Relaxed structures from a DFT study of these cases:
- AsH3 adsorbed on amorphous Si2N2O with 1.7 NH2, 3.4 OH and 3.4 NH per nm²
- the reaction AsH3 → AsH2* + H* (with the H going to the surface's N or O, opening one of the surface's Si-N bonds) on amorphous Si2N2O with 1.7 NH2, 3.4 OH and 3.4 NH per nm²
- the reaction N-H* + AsH3 → N-AsH2* + H2 on amorphous Si2N2O with 1.7 NH2, 3.4 OH and 3.4 NH per nm²
- the reaction O-H* + AsH3 → O-AsH2* + H2 on amorphous Si2N2O with 1.7 NH2, 3.4 OH and 3.4 NH per nm²

They can include metastable forms and reference structures, such as a clean host or a free molecule. Learned potentials proposed many of the starting structures, and made any amorphous part.

A slab (AsH27N38O18Si35), relaxed in r2SCAN+rVV10 with the first 43 atoms held:
119
Lattice="10.922 0 0 0.0679 10.7905 0 0 0 27.5" pbc="T T F"
H 0.708 9.594 6
H 10.115 7.177 6.79
N 0.896 10.101 6.853
H 7.608 5.787 6.981
H 4.85 7.588 7.139
H 3.106 3.447 7.18
H 0.412 4.178 7.15
H 6.426 8.573 7.28
H 3.903 5.499 7.486
H 7.761 3.693 7.649
O 9.733 1.228 7.785
H 4.053 0.94 7.923
N 7.094 8.241 7.956
Si 10.594 10.637 7.956
N 2.712 3.195 8.079
Si 4.576 6.609 8.206
Si 7.427 6.565 8.23
Si 10.137 7.73 8.165
N 9.49 9.339 8.226
N 7.232 0.273 8.261
Si 1.631 9.395 8.302
H 3.095 9.39 8.338
N 7.762 3.068 8.436
Si 1.142 3.917 8.402
H 6.286 0.528 8.525
Si 8.35 1.5 8.583
N 0.922 7.84 8.628
Si 3.59 1.934 8.909
Si 7.85 9.495 8.861
N 6.018 6.035 9.082
N 8.939 6.819 9.06
N 0.775 10.541 9.269
N 3.588 7.161 9.469
O 0.424 2.97 9.571
N 1.164 5.246 9.554
Si 1.85 6.815 9.665
O 4.874 2.335 9.835
O 2.588 1.441 10.069
Si 8.107 3.356 10.133
N 8.503 1.684 10.304
N 9.365 4.446 10.44
Si 9.002 6.091 10.548
Si 0.161 4.258 10.594
Si 1.458 0.44 10.608
N 7.65 9.658 10.614
Si 6.161 5.466 10.728
N 6.686 3.828 10.954
Si 3.834 7.179 11.189
Si 7.764 0.537 11.255
Si 5.566 2.565 11.29
O 10.336 6.607 11.29
N 2.103 7.258 11.347
O 2.45 10.036 11.272
N 7.522 6.309 11.386
O 4.796 5.893 11.499
N 0.429 1.041 11.882
N 6.264 1.108 11.97
O 4.388 8.377 12.144
Si 1.805 8.782 12.068
N 0.133 9.108 12.072
O 4.597 3.362 12.3
N 0.422 4.019 12.321
Si 7.958 9.213 12.327
N 8.797 10.731 12.536
Si 10.423 7.64 12.551
Si 10.465 10.614 12.679
Si 0.83 2.416 12.865
Si 8.001 6.413 13.027
N 8.823 7.914 12.973
N 2.449 2.228 13.324
N 6.637 9.342 13.433
Si 5.924 0.188 13.462
Si 3.676 3.374 13.6
Si 10.747 5.071 13.706
N 0.363 6.74 13.701
N 2.306 8.682 13.721
Si 3.982 8.981 13.662
N 8.983 5.153 13.751
N 4.311 10.688 13.77
O 3.173 4.822 14.102
O 10.893 2.148 14.256
N 6.869 6.449 14.285
O 10.724 10.469 14.305
Si 3.237 1.132 14.424
O 6.607 1.032 14.697
Si 6.448 8.096 14.706
Si 1.37 7.676 14.778
N 4.358 2.429 14.888
O 6.732 3.759 14.915
N 4.774 8.2 14.946
Si 7.713 5.055 14.979
Si 0.324 0.881 15.23
N 0.606 4.572 15.153
Si 6.003 2.375 15.393
H 4.247 7.438 15.37
N 2.003 0.698 15.526
H 0.33 3.684 15.542
Si 2.245 5.014 15.464
H 10.778 9.096 15.516
N 2.348 6.681 15.782
O 0.482 8.466 15.899
O 7.345 8.516 16.011
H 2.233 0.034 16.26
H 3.325 3.369 16.44
H 7.735 7.772 16.485
H 9.529 0.877 16.642
N 8.288 5.267 16.565
O 10.486 0.972 16.655
O 2.823 4.154 16.715
H 9.251 5.559 16.672
H 2.207 6.921 16.757
N 6.295 2.21 17.067
H 8.056 4.567 17.255
H 6.257 1.281 17.46
H 5.675 9.751 17.604
H 5.899 2.875 17.714
As 4.19 9.638 17.864
H 4.293 8.147 18.1
H 4.344 9.952 19.344

A slab (AsH27N38O18Si35), relaxed in r2SCAN+rVV10 with the first 43 atoms held:
119
Lattice="10.922 0 0 0.0679 10.7905 0 0 0 27.5" pbc="T T F"
H 0.708 9.594 6
H 10.115 7.177 6.79
N 0.896 10.101 6.853
H 7.608 5.787 6.981
H 4.85 7.588 7.139
H 3.106 3.447 7.18
H 0.412 4.178 7.15
H 6.426 8.573 7.28
H 3.903 5.499 7.486
H 7.761 3.693 7.649
O 9.733 1.228 7.785
H 4.053 0.94 7.923
N 7.094 8.241 7.956
Si 10.594 10.637 7.956
N 2.712 3.195 8.079
Si 4.576 6.609 8.206
Si 7.427 6.565 8.23
Si 10.137 7.73 8.165
N 9.49 9.339 8.226
N 7.232 0.273 8.261
Si 1.631 9.395 8.302
H 3.095 9.39 8.338
N 7.762 3.068 8.436
Si 1.142 3.917 8.402
H 6.286 0.528 8.525
Si 8.35 1.5 8.583
N 0.922 7.84 8.628
Si 3.59 1.934 8.909
Si 7.85 9.495 8.861
N 6.018 6.035 9.082
N 8.939 6.819 9.06
N 0.775 10.541 9.269
N 3.588 7.161 9.469
O 0.424 2.97 9.571
N 1.164 5.246 9.554
Si 1.85 6.815 9.665
O 4.874 2.335 9.835
O 2.588 1.441 10.069
Si 8.107 3.356 10.133
N 8.503 1.684 10.304
N 9.365 4.446 10.44
Si 9.002 6.091 10.548
Si 0.161 4.258 10.594
Si 1.458 0.44 10.608
N 7.649 9.656 10.614
Si 6.161 5.465 10.728
N 6.686 3.828 10.954
Si 3.834 7.178 11.188
Si 7.763 0.536 11.253
Si 5.567 2.564 11.29
O 10.336 6.607 11.292
N 2.103 7.257 11.347
O 2.45 10.036 11.27
N 7.522 6.309 11.386
O 4.796 5.892 11.498
N 0.431 1.041 11.885
N 6.264 1.106 11.967
O 4.391 8.376 12.141
Si 1.805 8.782 12.067
N 0.134 9.109 12.074
O 4.599 3.361 12.301
N 0.422 4.02 12.321
Si 7.956 9.213 12.328
N 8.797 10.731 12.534
Si 10.422 7.641 12.552
Si 10.463 10.615 12.68
Si 0.832 2.417 12.866
Si 7.999 6.413 13.028
N 8.823 7.914 12.973
N 2.45 2.229 13.328
N 6.638 9.343 13.437
Si 5.928 0.191 13.463
Si 3.679 3.373 13.602
Si 10.748 5.072 13.707
N 0.363 6.742 13.703
N 2.309 8.682 13.719
Si 3.986 8.982 13.658
N 8.983 5.154 13.752
N 4.313 10.688 13.767
O 3.174 4.821 14.102
O 10.897 2.151 14.259
N 6.868 6.45 14.286
O 10.718 10.471 14.308
Si 3.242 1.132 14.424
O 6.613 1.041 14.689
Si 6.447 8.097 14.713
Si 1.375 7.674 14.776
N 4.361 2.428 14.889
O 6.738 3.765 14.94
N 4.772 8.203 14.947
Si 7.718 5.062 14.985
Si 0.321 0.881 15.229
N 0.605 4.574 15.155
Si 6.008 2.375 15.402
H 4.244 7.443 15.372
N 2.005 0.686 15.52
H 0.33 3.685 15.543
Si 2.246 5.011 15.464
H 10.789 9.1 15.518
N 2.352 6.679 15.78
O 0.499 8.476 15.9
O 7.331 8.503 16.029
H 2.273 10.764 16.214
H 3.34 3.374 16.437
H 7.76 7.757 16.465
N 8.313 5.297 16.561
H 9.287 5.561 16.648
H 9.536 0.885 16.658
O 10.494 0.974 16.659
O 2.822 4.148 16.713
H 2.223 6.921 16.757
N 6.294 2.196 17.073
H 8.068 4.631 17.279
H 6.109 1.279 17.458
H 3.066 9.184 17.521
H 5.945 2.901 17.706
As 4.452 9.651 17.93
H 4.973 8.236 18.014
H 4.048 9.668 19.397

A slab (AsH27N38O18Si35), relaxed in r2SCAN+rVV10 with the first 43 atoms held:
119
Lattice="10.922 0 0 0.0679 10.7905 0 0 0 27.5" pbc="T T F"
H 0.708 9.594 6
H 10.115 7.177 6.79
N 0.896 10.101 6.853
H 7.608 5.787 6.981
H 4.85 7.588 7.139
H 3.106 3.447 7.18
H 0.412 4.178 7.15
H 6.426 8.573 7.28
H 3.903 5.499 7.486
H 7.761 3.693 7.649
O 9.733 1.228 7.785
H 4.053 0.94 7.923
N 7.094 8.241 7.956
Si 10.594 10.637 7.956
N 2.712 3.195 8.079
Si 4.576 6.609 8.206
Si 7.427 6.565 8.23
Si 10.137 7.73 8.165
N 9.49 9.339 8.226
N 7.232 0.273 8.261
Si 1.631 9.395 8.302
H 3.095 9.39 8.338
N 7.762 3.068 8.436
Si 1.142 3.917 8.402
H 6.286 0.528 8.525
Si 8.35 1.5 8.583
N 0.922 7.84 8.628
Si 3.59 1.934 8.909
Si 7.85 9.495 8.861
N 6.018 6.035 9.082
N 8.939 6.819 9.06
N 0.775 10.541 9.269
N 3.588 7.161 9.469
O 0.424 2.97 9.571
N 1.164 5.246 9.554
Si 1.85 6.815 9.665
O 4.874 2.335 9.835
O 2.588 1.441 10.069
Si 8.107 3.356 10.133
N 8.503 1.684 10.304
N 9.365 4.446 10.44
Si 9.002 6.091 10.548
Si 0.161 4.258 10.594
Si 1.459 0.439 10.608
N 7.654 9.659 10.61
Si 6.163 5.467 10.729
N 6.687 3.829 10.953
Si 3.831 7.171 11.187
Si 7.768 0.537 11.256
Si 5.567 2.567 11.288
O 10.336 6.609 11.29
N 2.101 7.253 11.347
O 2.45 10.031 11.268
N 7.523 6.309 11.393
O 4.795 5.887 11.497
N 0.436 1.039 11.889
N 6.268 1.111 11.969
O 4.387 8.367 12.141
Si 1.805 8.778 12.067
N 0.135 9.108 12.077
O 4.597 3.361 12.298
N 0.422 4.02 12.32
Si 7.959 9.207 12.316
N 8.798 10.726 12.537
Si 10.425 7.639 12.554
Si 10.466 10.613 12.684
Si 0.835 2.421 12.867
Si 8.008 6.411 13.038
N 8.825 7.915 12.973
N 2.453 2.234 13.335
Si 5.915 0.173 13.44
N 6.625 9.329 13.401
Si 3.689 3.371 13.608
Si 10.743 5.071 13.713
N 0.363 6.74 13.705
N 2.308 8.675 13.719
Si 3.982 8.974 13.655
N 4.303 10.682 13.742
N 8.982 5.15 13.756
O 3.198 4.819 14.117
O 10.9 2.148 14.259
N 6.882 6.456 14.308
O 10.716 10.471 14.315
Si 3.246 1.125 14.412
O 6.596 0.97 14.713
Si 6.446 8.1 14.699
O 6.794 3.7 14.843
Si 1.375 7.668 14.779
N 4.381 2.411 14.88
Si 7.703 5.048 14.989
N 4.777 8.219 14.951
N 0.621 4.563 15.142
Si 0.334 0.882 15.228
Si 6.034 2.356 15.375
H 4.245 7.484 15.415
N 2.017 0.665 15.514
Si 2.251 5.007 15.466
H 10.787 9.088 15.525
H 0.322 3.704 15.574
N 2.355 6.675 15.782
O 0.514 8.482 15.906
O 7.394 8.491 15.979
H 7.433 9.432 16.171
H 2.277 10.712 16.176
H 3.349 3.375 16.46
N 8.144 5.197 16.611
O 10.513 0.999 16.662
H 9.554 1.067 16.654
O 2.806 4.136 16.721
H 5.105 6.003 16.809
H 2.219 6.915 16.758
H 8.711 5.98 16.902
N 6.368 2.238 17.045
H 8.32 4.374 17.166
H 6.092 1.396 17.528
H 6.166 3.041 17.629
As 5.314 5.641 18.26
H 6.14 6.883 18.52
H 4.021 6.309 18.691

A slab (AsH27N38O18Si35), relaxed in r2SCAN+rVV10 with the first 43 atoms held:
119
Lattice="10.922 0 0 0.0679 10.7905 0 0 0 27.5" pbc="T T F"
H 0.708 9.594 6
H 10.115 7.177 6.79
N 0.896 10.101 6.853
H 7.608 5.787 6.981
H 4.85 7.588 7.139
H 3.106 3.447 7.18
H 0.412 4.178 7.15
H 6.426 8.573 7.28
H 3.903 5.499 7.486
H 7.761 3.693 7.649
O 9.733 1.228 7.785
H 4.053 0.94 7.923
N 7.094 8.241 7.956
Si 10.594 10.637 7.956
N 2.712 3.195 8.079
Si 4.576 6.609 8.206
Si 7.427 6.565 8.23
Si 10.137 7.73 8.165
N 9.49 9.339 8.226
N 7.232 0.273 8.261
Si 1.631 9.395 8.302
H 3.095 9.39 8.338
N 7.762 3.068 8.436
Si 1.142 3.917 8.402
H 6.286 0.528 8.525
Si 8.35 1.5 8.583
N 0.922 7.84 8.628
Si 3.59 1.934 8.909
Si 7.85 9.495 8.861
N 6.018 6.035 9.082
N 8.939 6.819 9.06
N 0.775 10.541 9.269
N 3.588 7.161 9.469
O 0.424 2.97 9.571
N 1.164 5.246 9.554
Si 1.85 6.815 9.665
O 4.874 2.335 9.835
O 2.588 1.441 10.069
Si 8.107 3.356 10.133
N 8.503 1.684 10.304
N 9.365 4.446 10.44
Si 9.002 6.091 10.548
Si 0.161 4.258 10.594
Si 1.457 0.442 10.607
N 7.652 9.658 10.615
Si 6.163 5.468 10.73
N 6.686 3.829 10.955
Si 3.834 7.18 11.185
Si 7.764 0.537 11.256
Si 5.566 2.565 11.291
O 10.337 6.607 11.29
N 2.103 7.258 11.346
O 2.449 10.038 11.269
N 7.524 6.31 11.39
O 4.798 5.896 11.502
N 0.429 1.043 11.882
N 6.266 1.108 11.973
O 4.39 8.387 12.126
Si 1.804 8.783 12.063
N 0.133 9.11 12.067
O 4.595 3.361 12.299
N 0.426 4.019 12.32
Si 7.958 9.214 12.33
Si 10.426 7.641 12.549
N 8.797 10.732 12.539
Si 10.465 10.615 12.677
Si 0.833 2.417 12.866
Si 8.007 6.417 13.031
N 8.828 7.917 12.975
N 2.45 2.226 13.329
N 6.637 9.339 13.437
Si 5.928 0.186 13.466
Si 3.678 3.372 13.603
Si 3.983 8.979 13.646
Si 10.753 5.073 13.705
N 8.99 5.153 13.747
N 0.368 6.742 13.699
N 2.307 8.685 13.713
N 4.313 10.685 13.768
O 3.177 4.821 14.103
O 10.899 2.151 14.26
N 6.889 6.454 14.3
O 10.731 10.471 14.303
Si 3.242 1.129 14.424
O 6.605 1.029 14.703
Si 6.439 8.093 14.716
Si 1.375 7.677 14.773
N 4.36 2.426 14.89
O 6.73 3.758 14.877
N 4.764 8.179 14.915
Si 7.721 5.045 14.974
Si 0.327 0.882 15.229
N 0.611 4.575 15.153
Si 6.011 2.381 15.389
H 4.225 7.447 15.374
N 2.009 0.687 15.528
H 0.332 3.689 15.544
Si 2.25 5.016 15.464
H 10.794 9.106 15.507
N 2.353 6.684 15.779
O 0.494 8.475 15.894
O 7.277 8.524 16.055
H 2.278 10.774 16.23
H 3.341 3.378 16.436
H 7.735 7.801 16.496
H 9.535 0.888 16.648
N 8.291 5.21 16.565
O 10.493 0.972 16.656
O 2.831 4.156 16.714
H 9.243 5.528 16.687
H 2.226 6.933 16.754
H 4.409 9.842 16.799
N 6.323 2.261 17.062
H 8.075 4.481 17.231
H 6.243 1.353 17.498
H 5.95 2.965 17.682
As 4.631 10.005 18.289
H 4.513 8.511 18.504
H 3.153 10.224 18.559

A slab (AsH27N38O18Si35), relaxed in r2SCAN+rVV10 with the first 43 atoms held:
119
Lattice="10.922 0 0 0.0679 10.7905 0 0 0 27.5" pbc="T T F"
H 0.708 9.594 6
H 10.115 7.177 6.79
N 0.896 10.101 6.853
H 7.608 5.787 6.981
H 4.85 7.588 7.139
H 3.106 3.447 7.18
H 0.412 4.178 7.15
H 6.426 8.573 7.28
H 3.903 5.499 7.486
H 7.761 3.693 7.649
O 9.733 1.228 7.785
H 4.053 0.94 7.923
N 7.094 8.241 7.956
Si 10.594 10.637 7.956
N 2.712 3.195 8.079
Si 4.576 6.609 8.206
Si 7.427 6.565 8.23
Si 10.137 7.73 8.165
N 9.49 9.339 8.226
N 7.232 0.273 8.261
Si 1.631 9.395 8.302
H 3.095 9.39 8.338
N 7.762 3.068 8.436
Si 1.142 3.917 8.402
H 6.286 0.528 8.525
Si 8.35 1.5 8.583
N 0.922 7.84 8.628
Si 3.59 1.934 8.909
Si 7.85 9.495 8.861
N 6.018 6.035 9.082
N 8.939 6.819 9.06
N 0.775 10.541 9.269
N 3.588 7.161 9.469
O 0.424 2.97 9.571
N 1.164 5.246 9.554
Si 1.85 6.815 9.665
O 4.874 2.335 9.835
O 2.588 1.441 10.069
Si 8.107 3.356 10.133
N 8.503 1.684 10.304
N 9.365 4.446 10.44
Si 9.002 6.091 10.548
Si 0.161 4.258 10.594
Si 1.458 0.44 10.608
N 7.652 9.655 10.613
Si 6.162 5.466 10.729
N 6.686 3.828 10.954
Si 3.834 7.177 11.188
Si 7.765 0.535 11.252
Si 5.568 2.564 11.289
O 10.337 6.606 11.29
N 2.103 7.256 11.347
O 2.451 10.034 11.268
N 7.522 6.309 11.389
O 4.795 5.89 11.499
N 0.434 1.041 11.886
N 6.264 1.103 11.959
O 4.39 8.376 12.139
Si 1.806 8.781 12.065
N 0.134 9.108 12.07
O 4.605 3.357 12.308
N 0.422 4.018 12.322
Si 7.958 9.212 12.327
Si 10.423 7.641 12.549
N 8.798 10.73 12.533
Si 10.466 10.614 12.678
Si 0.836 2.416 12.869
Si 7.999 6.416 13.032
N 8.825 7.915 12.973
N 2.454 2.232 13.335
N 6.636 9.341 13.431
Si 5.926 0.188 13.452
Si 3.686 3.372 13.61
Si 10.746 5.072 13.704
N 0.363 6.741 13.701
N 2.308 8.682 13.717
Si 3.985 8.983 13.656
N 8.982 5.152 13.75
N 4.312 10.691 13.757
O 3.182 4.821 14.109
O 10.905 2.146 14.265
N 6.877 6.456 14.299
O 10.723 10.468 14.305
Si 3.246 1.131 14.425
O 6.614 1.038 14.675
Si 6.445 8.105 14.719
Si 1.372 7.675 14.773
N 4.364 2.426 14.9
O 6.735 3.763 14.94
N 4.771 8.215 14.946
Si 7.72 5.058 14.987
Si 0.33 0.873 15.231
N 0.604 4.574 15.152
Si 6.016 2.367 15.402
H 4.236 7.479 15.4
N 2.013 0.675 15.524
H 0.329 3.684 15.538
Si 2.243 5.013 15.463
H 10.778 9.092 15.518
N 2.347 6.68 15.78
O 0.493 8.472 15.898
O 7.337 8.534 16.023
H 2.281 10.747 16.211
H 3.338 3.376 16.44
H 7.738 7.795 16.494
N 8.32 5.264 16.567
H 9.54 0.883 16.651
O 10.499 0.962 16.659
O 2.811 4.145 16.715
H 9.281 5.569 16.657
H 5.16 6.088 16.849
H 2.212 6.923 16.755
N 6.33 2.16 17.062
H 8.112 4.554 17.255
H 6.252 1.23 17.444
H 6.022 2.851 17.731
As 5.325 5.592 18.267
H 4.008 6.192 18.71
H 6.116 6.82 18.674

A slab (AsH27N38O18Si35), relaxed in r2SCAN+rVV10 with the first 43 atoms held:
119
Lattice="10.922 0 0 0.0679 10.7905 0 0 0 27.5" pbc="T T F"
H 0.708 9.594 6
H 10.115 7.177 6.79
N 0.896 10.101 6.853
H 7.608 5.787 6.981
H 4.85 7.588 7.139
H 3.106 3.447 7.18
H 0.412 4.178 7.15
H 6.426 8.573 7.28
H 3.903 5.499 7.486
H 7.761 3.693 7.649
O 9.733 1.228 7.785
H 4.053 0.94 7.923
N 7.094 8.241 7.956
Si 10.594 10.637 7.956
N 2.712 3.195 8.079
Si 4.576 6.609 8.206
Si 7.427 6.565 8.23
Si 10.137 7.73 8.165
N 9.49 9.339 8.226
N 7.232 0.273 8.261
Si 1.631 9.395 8.302
H 3.095 9.39 8.338
N 7.762 3.068 8.436
Si 1.142 3.917 8.402
H 6.286 0.528 8.525
Si 8.35 1.5 8.583
N 0.922 7.84 8.628
Si 3.59 1.934 8.909
Si 7.85 9.495 8.861
N 6.018 6.035 9.082
N 8.939 6.819 9.06
N 0.775 10.541 9.269
N 3.588 7.161 9.469
O 0.424 2.97 9.571
N 1.164 5.246 9.554
Si 1.85 6.815 9.665
O 4.874 2.335 9.835
O 2.588 1.441 10.069
Si 8.107 3.356 10.133
N 8.503 1.684 10.304
N 9.365 4.446 10.44
Si 9.002 6.091 10.548
Si 0.161 4.258 10.594
Si 1.457 0.442 10.607
N 7.651 9.658 10.614
Si 6.162 5.467 10.73
N 6.686 3.828 10.954
Si 3.834 7.179 11.185
Si 7.764 0.537 11.255
Si 5.566 2.565 11.291
O 10.338 6.607 11.289
N 2.103 7.258 11.346
O 2.45 10.038 11.268
N 7.523 6.31 11.39
O 4.797 5.895 11.501
N 0.431 1.042 11.885
N 6.266 1.108 11.972
O 4.391 8.386 12.126
Si 1.805 8.784 12.063
N 0.134 9.11 12.069
O 4.597 3.36 12.302
N 0.426 4.019 12.321
Si 7.958 9.213 12.328
Si 10.427 7.641 12.548
N 8.797 10.732 12.536
Si 10.464 10.615 12.678
Si 0.834 2.416 12.868
Si 8.008 6.417 13.031
N 8.829 7.917 12.973
N 2.452 2.227 13.332
N 6.64 9.34 13.436
Si 5.929 0.187 13.466
Si 3.68 3.371 13.606
Si 3.985 8.979 13.646
Si 10.753 5.073 13.704
N 8.991 5.153 13.746
N 0.368 6.742 13.699
N 2.309 8.684 13.713
N 4.315 10.685 13.768
O 3.179 4.82 14.106
O 10.902 2.149 14.263
N 6.891 6.456 14.301
O 10.72 10.471 14.306
Si 3.244 1.128 14.425
O 6.61 1.029 14.703
Si 6.442 8.095 14.714
Si 1.376 7.676 14.772
N 4.363 2.424 14.892
O 6.73 3.759 14.873
N 4.767 8.18 14.916
Si 7.723 5.046 14.974
Si 0.326 0.878 15.231
N 0.61 4.575 15.153
Si 6.014 2.382 15.388
H 4.231 7.444 15.371
N 2.01 0.678 15.524
H 0.332 3.689 15.544
Si 2.249 5.015 15.466
H 10.792 9.104 15.504
N 2.352 6.683 15.78
O 0.496 8.477 15.893
O 7.284 8.535 16.049
H 2.275 10.75 16.213
H 3.339 3.377 16.444
H 7.728 7.813 16.506
N 8.295 5.209 16.565
H 9.54 0.879 16.659
O 10.498 0.968 16.66
O 2.822 4.153 16.718
H 9.251 5.517 16.686
H 2.221 6.93 16.755
H 4.339 9.772 16.855
N 6.332 2.267 17.06
H 8.074 4.477 17.226
H 6.251 1.36 17.501
H 5.963 2.975 17.678
As 4.802 9.925 18.29
H 4.822 8.423 18.482
H 3.382 10.043 18.813

A slab (H24N38O18Si35), relaxed in r2SCAN+rVV10 with the first 43 atoms held:
115
Lattice="10.922 0 0 0.0679 10.7905 0 0 0 27.5" pbc="T T F"
H 0.708 9.594 6
H 10.115 7.177 6.79
N 0.896 10.101 6.853
H 7.608 5.787 6.981
H 4.85 7.588 7.139
H 3.106 3.447 7.18
H 0.412 4.178 7.15
H 6.426 8.573 7.28
H 3.903 5.499 7.486
H 7.761 3.693 7.649
O 9.733 1.228 7.785
H 4.053 0.94 7.923
N 7.094 8.241 7.956
Si 10.594 10.637 7.956
N 2.712 3.195 8.079
Si 4.576 6.609 8.206
Si 7.427 6.565 8.23
Si 10.137 7.73 8.165
N 9.49 9.339 8.226
N 7.232 0.273 8.261
Si 1.631 9.395 8.302
H 3.095 9.39 8.338
N 7.762 3.068 8.436
Si 1.142 3.917 8.402
H 6.286 0.528 8.525
Si 8.35 1.5 8.583
N 0.922 7.84 8.628
Si 3.59 1.934 8.909
Si 7.85 9.495 8.861
N 6.018 6.035 9.082
N 8.939 6.819 9.06
N 0.775 10.541 9.269
N 3.588 7.161 9.469
O 0.424 2.97 9.571
N 1.164 5.246 9.554
Si 1.85 6.815 9.665
O 4.874 2.335 9.835
O 2.588 1.441 10.069
Si 8.107 3.356 10.133
N 8.503 1.684 10.304
N 9.365 4.446 10.44
Si 9.002 6.091 10.548
Si 0.161 4.258 10.594
Si 1.458 0.44 10.608
N 7.651 9.656 10.613
Si 6.162 5.466 10.729
N 6.686 3.828 10.954
Si 3.834 7.177 11.188
Si 7.765 0.536 11.253
Si 5.567 2.564 11.289
O 10.337 6.606 11.29
N 2.103 7.257 11.347
O 2.45 10.036 11.27
N 7.522 6.309 11.388
O 4.795 5.89 11.498
N 0.431 1.041 11.884
N 6.265 1.107 11.965
O 4.391 8.375 12.141
Si 1.806 8.781 12.067
N 0.135 9.107 12.071
O 4.597 3.36 12.299
N 0.42 4.018 12.322
Si 7.957 9.213 12.328
N 8.798 10.73 12.534
Si 10.423 7.64 12.55
Si 10.465 10.613 12.678
Si 0.831 2.416 12.867
Si 7.998 6.416 13.03
N 8.824 7.915 12.972
N 2.449 2.229 13.327
N 6.637 9.343 13.434
Si 5.927 0.189 13.457
Si 3.677 3.375 13.6
Si 10.745 5.072 13.707
N 0.363 6.741 13.701
N 2.309 8.681 13.719
Si 3.987 8.98 13.66
N 8.981 5.154 13.753
N 4.312 10.689 13.759
O 3.173 4.822 14.101
O 10.902 2.146 14.263
N 6.871 6.455 14.292
O 10.722 10.467 14.305
Si 3.242 1.13 14.417
O 6.61 1.038 14.686
Si 6.446 8.104 14.718
Si 1.374 7.673 14.775
N 4.359 2.429 14.887
O 6.731 3.764 14.927
Si 7.714 5.061 14.985
N 4.773 8.211 14.95
Si 0.329 0.874 15.229
N 0.604 4.573 15.154
Si 6.005 2.375 15.393
H 4.245 7.466 15.398
N 2.013 0.675 15.519
H 0.328 3.685 15.542
Si 2.245 5.012 15.463
H 10.781 9.092 15.514
N 2.349 6.679 15.782
O 0.495 8.473 15.898
O 7.34 8.524 16.023
H 2.281 10.742 16.201
H 3.335 3.371 16.429
H 7.741 7.78 16.488
N 8.298 5.271 16.568
H 9.545 0.87 16.654
O 10.502 0.964 16.659
O 2.821 4.145 16.71
H 9.262 5.558 16.67
H 2.208 6.918 16.757
N 6.292 2.192 17.065
H 8.062 4.579 17.264
H 6.234 1.258 17.446
H 5.899 2.856 17.716

A slab (H24N38O18Si35), relaxed in r2SCAN+rVV10 with the first 43 atoms held:
115
Lattice="10.922 0 0 0.0679 10.7905 0 0 0 27.5" pbc="T T F"
H 0.708 9.594 6
H 10.115 7.177 6.79
N 0.896 10.101 6.853
H 7.609 5.787 6.981
H 4.85 7.588 7.139
H 3.106 3.447 7.18
H 0.412 4.178 7.151
H 6.426 8.573 7.28
H 3.903 5.499 7.486
H 7.761 3.693 7.649
O 9.733 1.228 7.785
H 4.053 0.94 7.923
N 7.094 8.241 7.956
Si 10.594 10.637 7.956
N 2.712 3.195 8.079
Si 4.576 6.609 8.206
Si 7.427 6.565 8.23
Si 10.137 7.73 8.165
N 9.49 9.339 8.226
N 7.232 0.273 8.261
Si 1.631 9.395 8.302
H 3.095 9.39 8.338
N 7.762 3.069 8.437
Si 1.142 3.917 8.402
H 6.286 0.528 8.525
Si 8.35 1.501 8.583
N 0.922 7.84 8.628
Si 3.59 1.934 8.909
Si 7.85 9.495 8.861
N 6.018 6.035 9.082
N 8.939 6.819 9.06
N 0.775 10.541 9.269
N 3.588 7.161 9.469
O 0.424 2.97 9.571
N 1.164 5.246 9.554
Si 1.85 6.815 9.665
O 4.874 2.335 9.835
O 2.588 1.441 10.069
Si 8.107 3.356 10.133
N 8.503 1.684 10.305
N 9.365 4.446 10.44
Si 9.002 6.091 10.548
Si 0.161 4.258 10.594
Si 1.457 0.44 10.609
N 7.651 9.655 10.613
Si 6.162 5.465 10.728
N 6.687 3.828 10.953
Si 3.834 7.176 11.187
Si 7.765 0.535 11.251
Si 5.569 2.563 11.288
O 10.337 6.606 11.292
N 2.103 7.256 11.348
O 2.45 10.036 11.271
N 7.521 6.311 11.385
O 4.794 5.889 11.497
N 0.431 1.039 11.89
N 6.266 1.104 11.96
O 4.392 8.374 12.137
Si 1.806 8.781 12.067
N 0.136 9.109 12.074
O 4.602 3.359 12.302
N 0.418 4.016 12.325
Si 7.956 9.213 12.327
Si 10.422 7.643 12.55
N 8.797 10.73 12.532
Si 10.462 10.612 12.683
Si 0.834 2.414 12.871
Si 7.997 6.42 13.028
N 8.824 7.916 12.971
N 2.454 2.232 13.325
N 6.638 9.339 13.433
Si 5.933 0.187 13.454
Si 3.68 3.377 13.6
Si 10.738 5.077 13.704
N 8.978 5.157 13.747
N 0.359 6.746 13.706
N 2.312 8.679 13.719
Si 3.991 8.98 13.654
N 4.318 10.689 13.748
O 3.169 4.822 14.101
O 10.92 2.139 14.278
N 6.868 6.455 14.287
O 10.71 10.463 14.312
Si 3.252 1.128 14.406
O 6.611 1.04 14.678
Si 6.445 8.101 14.719
Si 1.376 7.673 14.775
N 4.354 2.432 14.894
O 6.712 3.757 14.858
N 4.771 8.212 14.948
Si 7.699 5.045 14.966
Si 0.339 0.855 15.228
N 0.59 4.576 15.154
Si 6.007 2.375 15.382
H 4.243 7.465 15.394
N 2.029 0.636 15.5
H 0.324 3.67 15.506
Si 2.233 5.006 15.458
H 10.767 9.076 15.547
N 2.345 6.671 15.784
O 0.516 8.482 15.91
O 7.329 8.513 16.031
H 2.292 10.613 16.074
H 3.353 3.37 16.382
H 7.739 7.773 16.49
O 10.46 0.929 16.635
N 8.255 5.211 16.563
O 2.796 4.107 16.692
H 9.22 5.484 16.692
H 2.195 6.909 16.758
N 6.283 2.224 17.054
H 7.999 4.485 17.218
H 0.055 1.117 17.419
H 6.543 1.319 17.412
H 5.746 2.746 17.728
